Relaxed structures: Pt5Ge

One point defect at a time was put into Pt5Ge: Pt vacancy (next to 1 Ge and 11 Pt); Pt vacancy (next to 3 Ge and 10 Pt); Pt vacancy (next to 2 Ge and 10 Pt). The perfect cell has 36 atoms. Its lattice was held, and the atoms relaxed.

A neutral Pt vacancy (next to 1 Ge and 11 Pt) in Pt5Ge (C2/m), 36-atom cell, relaxed in r2SCAN:
35
Lattice="0 7.6329 0 -8.3607 3.8165 -0.0255 1.819 -3.8165 8.6518" pbc="T T T"
Pt -5.59 6.221 -0.006
Pt -5.59 9.045 -0.006
Pt -2.06 7.633 1.247
Pt -4.862 3.816 1.26
Pt -7.686 7.633 1.284
Ge -7.317 3.816 1.8
Ge -1.725 3.816 1.793
Ge -4.515 7.633 1.766
Pt -3.272 1.976 2.812
Pt -3.272 5.657 2.812
Pt -0.447 1.754 2.866
Pt -6.07 1.885 2.852
Pt -6.07 5.748 2.852
Pt -0.447 5.879 2.866
Pt -1.938 0 4.239
Pt -4.724 3.816 4.241
Pt 0.891 3.816 4.267
Pt -1.825 3.816 4.367
Pt -4.68 7.633 4.38
Pt -0.469 -1.772 5.755
Pt -0.469 1.772 5.755
Pt -6.076 1.869 5.781
Pt -3.271 1.994 5.813
Pt -3.271 5.639 5.813
Pt -6.076 5.764 5.781
Ge -1.998 0 6.838
Ge -4.842 3.816 6.845
Ge 0.764 3.816 6.854
Pt 1.074 0 7.324
Pt -4.421 0 7.386
Pt -1.646 3.816 7.381
Pt -0.954 -1.415 8.637
Pt -6.529 1.429 8.617
Pt -0.954 1.415 8.637
Pt -6.529 6.204 8.617

A neutral Pt vacancy (next to 1 Ge and 11 Pt) in Pt5Ge (C2/m), 36-atom cell, relaxed in PBEsol:
35
Lattice="0 7.606 0 -8.3364 3.803 -0.0347 1.8236 -3.803 8.5619" pbc="T T T"
Pt -5.567 6.175 -0.013
Pt -5.567 9.037 -0.013
Pt -4.816 3.803 1.244
Pt -2.024 7.606 1.238
Pt -7.618 7.606 1.266
Ge -4.481 7.606 1.726
Ge -7.276 3.803 1.761
Ge -1.692 3.803 1.752
Pt -0.437 1.753 2.836
Pt -6.04 1.873 2.814
Pt -3.253 1.974 2.784
Pt -3.253 5.632 2.784
Pt -6.04 5.733 2.814
Pt -0.437 5.853 2.836
Pt -1.932 0 4.187
Pt -4.707 3.803 4.19
Pt 0.89 3.803 4.22
Pt -1.813 3.803 4.328
Pt -4.657 7.606 4.336
Pt -0.465 -1.763 5.691
Pt -0.465 1.763 5.691
Pt -6.059 1.865 5.707
Pt -3.261 1.984 5.744
Pt -3.261 5.622 5.744
Pt -6.059 5.741 5.707
Ge -2.014 0 6.786
Ge -4.835 3.803 6.792
Ge 0.749 3.803 6.801
Pt 1.052 0 7.24
Pt -4.448 0 7.293
Pt -1.669 3.803 7.289
Pt -0.941 -1.433 8.542
Pt -6.503 1.447 8.52
Pt -0.941 1.433 8.542
Pt -6.503 6.158 8.52

A neutral Pt vacancy (next to 3 Ge and 10 Pt) in Pt5Ge (C2/m), 36-atom cell, relaxed in r2SCAN:
35
Lattice="0 7.6329 0 -8.3607 3.8165 -0.0255 1.819 -3.8165 8.6518" pbc="T T T"
Pt -4.876 3.816 1.197
Pt -2.075 7.633 1.227
Pt -7.64 7.633 1.256
Ge -7.308 3.816 1.719
Ge -1.729 3.816 1.704
Ge -4.513 7.633 1.752
Pt -0.456 1.827 2.802
Pt -6.035 1.856 2.806
Pt -3.26 1.993 2.778
Pt -3.26 5.64 2.778
Pt -6.035 5.777 2.806
Pt -0.456 5.806 2.802
Pt -1.848 0 4.228
Pt -4.647 3.816 4.272
Pt -1.849 3.816 4.338
Pt -7.407 7.633 4.279
Pt -7.387 3.816 4.4
Pt -4.62 7.633 4.383
Pt -0.438 1.859 5.821
Pt -3.234 1.961 5.789
Pt -3.234 5.672 5.789
Pt -0.438 5.774 5.821
Pt -6.004 1.982 5.882
Pt -6.004 5.651 5.882
Ge -1.94 0 6.838
Ge 0.77 3.816 6.857
Pt -4.438 0 7.323
Pt -1.717 3.816 7.311
Ge -5.512 3.816 7.412
Pt 1.801 -2.366 8.614
Pt -0.959 -1.441 8.613
Pt -0.959 1.441 8.613
Pt -3.732 2.41 8.569
Pt 1.801 2.366 8.614
Pt -3.732 5.223 8.569

A neutral Pt vacancy (next to 3 Ge and 10 Pt) in Pt5Ge (C2/m), 36-atom cell, relaxed in PBEsol:
35
Lattice="0 7.606 0 -8.3364 3.803 -0.0347 1.8236 -3.803 8.5619" pbc="T T T"
Pt -4.814 3.803 1.187
Pt -2.024 7.606 1.223
Pt -7.566 7.606 1.268
Ge -7.264 3.803 1.651
Ge -1.692 3.803 1.669
Ge -4.473 7.606 1.706
Pt -0.446 1.818 2.779
Pt -6.008 1.861 2.773
Pt -3.24 1.983 2.753
Pt -3.24 5.623 2.753
Pt -6.008 5.745 2.773
Pt -0.446 5.788 2.779
Pt -1.85 0 4.185
Pt -4.635 3.803 4.219
Pt -7.392 7.606 4.211
Pt -1.839 3.803 4.298
Pt -4.602 7.606 4.329
Pt -7.368 3.803 4.352
Pt -3.236 1.961 5.732
Pt -3.236 5.645 5.732
Pt -5.997 1.948 5.785
Pt -0.446 1.852 5.753
Pt -5.997 5.658 5.785
Pt -0.446 5.754 5.753
Ge -1.959 0 6.787
Ge 0.761 3.803 6.809
Pt -4.464 0 7.249
Pt -1.726 3.803 7.237
Ge -5.471 3.803 7.292
Pt 1.797 -2.315 8.522
Pt -0.939 -1.455 8.521
Pt -0.939 1.455 8.521
Pt 1.797 2.315 8.522
Pt -3.72 2.381 8.48
Pt -3.72 5.225 8.48

A neutral Pt vacancy (next to 2 Ge and 10 Pt) in Pt5Ge (C2/m), 36-atom cell, relaxed in r2SCAN:
35
Lattice="0 7.6329 0 -8.3607 3.8165 -0.0255 1.819 -3.8165 8.6518" pbc="T T T"
Pt -0.012 6.204 0.008
Pt -4.876 3.795 1.238
Pt -7.667 7.622 1.239
Pt -2.089 7.647 1.245
Ge -7.32 3.844 1.757
Ge -1.735 3.82 1.788
Ge -4.531 7.626 1.773
Pt -0.496 1.834 2.831
Pt -6.07 1.867 2.807
Pt -3.295 1.979 2.818
Pt -3.248 5.65 2.81
Pt -6.055 5.818 2.824
Pt -0.461 5.804 2.845
Pt -1.898 0.003 4.279
Pt -4.713 3.803 4.253
Pt -7.423 7.703 4.277
Pt -7.413 3.806 4.422
Pt -1.842 3.811 4.401
Pt -4.662 7.708 4.419
Pt -0.451 1.851 5.845
Pt -3.305 1.982 5.817
Pt -3.28 5.657 5.807
Pt -6.042 5.826 5.811
Pt -0.43 5.782 5.837
Ge -4.837 3.709 6.78
Ge 0.794 3.864 6.835
Ge -2.029 0.003 6.865
Pt 1.172 -0.044 7.335
Pt -4.468 -0.027 7.356
Pt -1.693 3.813 7.36
Pt -0.937 -1.412 8.631
Pt -6.542 1.416 8.562
Pt -0.985 1.429 8.642
Pt -3.789 2.366 8.626
Pt -3.781 5.182 8.604

A neutral Pt vacancy (next to 2 Ge and 10 Pt) in Pt5Ge (C2/m), 36-atom cell, relaxed in PBEsol:
35
Lattice="0 7.606 0 -8.3364 3.803 -0.0347 1.8236 -3.803 8.5619" pbc="T T T"
Pt -2.79 5.25 -0.011
Pt -0.015 6.163 0.003
Pt -4.825 3.782 1.222
Pt -7.605 7.598 1.23
Pt -2.042 7.62 1.242
Ge -7.274 3.829 1.713
Ge -1.709 3.806 1.748
Ge -4.496 7.602 1.727
Pt -0.481 1.835 2.812
Pt -6.042 1.854 2.763
Pt -3.274 1.969 2.787
Pt -3.235 5.634 2.782
Pt -6.025 5.792 2.794
Pt -0.455 5.785 2.815
Pt -1.894 0.006 4.224
Pt -4.694 3.783 4.194
Pt -7.402 7.673 4.216
Pt -7.383 3.785 4.367
Pt -1.833 3.8 4.355
Pt -4.649 7.681 4.376
Pt -3.276 5.636 5.735
Pt -6.025 5.791 5.737
Pt -0.449 1.848 5.775
Pt -3.284 1.976 5.75
Pt -0.443 5.766 5.766
Ge -4.852 3.673 6.719
Ge -2.036 0.002 6.809
Ge 0.799 3.865 6.775
Pt -4.482 -0.025 7.266
Pt 1.127 -0.033 7.263
Pt -1.701 3.801 7.276
Pt -0.928 -1.431 8.54
Pt -6.51 1.44 8.481
Pt -3.76 2.338 8.533
Pt -3.765 5.184 8.496
